Relaxed crystal structures

YFe5Ga7 (Imm2), relaxed in r2SCAN:
{"group": "Imm2", "cell": {"a": 5.05, "b": 8.661, "c": 8.686}, "sites": [["Y", "2a", 0, 0, 0], ["Fe", "2b", 0, 0.5, 0.2618], ["Fe", "8e", 0.2481, 0.2498, 0.7534], ["Ga", "2a", 0, 0, 0.3405], ["Ga", "2a", 0, 0, 0.6696], ["Ga", "2b", 0, 0.5, 0.7338], ["Ga", "4d", 0, 0.2924, 0.4972], ["Ga", "4d", 0, 0.3418, 0.01]]}

TmLu2Fe9 (R-3m), relaxed in r2SCAN:
{"group": "R-3m", "cell": {"a": 5.104, "c": 24.079}, "sites": [["Tm", "3a", 0, 0, 0], ["Lu", "6c", 0, 0, 0.1426], ["Fe", "3b", 0, 0, 0.5], ["Fe", "6c", 0, 0, 0.3329], ["Fe", "18h", 0.1669, 0.8331, 0.2519]]}

ErFe2Al (Pmma), relaxed in r2SCAN:
{"group": "Pmma", "cell": {"a": 4.976, "b": 3.965, "c": 6.843}, "sites": [["Er", "2e", 0.25, 0, 0.3114], ["Fe", "2b", 0, 0.5, 0], ["Fe", "2e", 0.25, 0, 0.9022], ["Al", "2f", 0.25, 0.5, 0.6656]]}

ErFe2Al (P63/mmc), relaxed in r2SCAN:
{"group": "P6_3/mmc", "cell": {"a": 5.178, "c": 16.601}, "sites": [["Er", "2c", "1/3", "2/3", 0.25], ["Er", "4f", "1/3", "2/3", 0.0399], ["Al", "2a", 0, 0, 0], ["Al", "2b", 0, 0, 0.25], ["Al", "2d", "1/3", "2/3", 0.75], ["Fe", "12k", 0.8308, 0.6616, 0.1261]]}
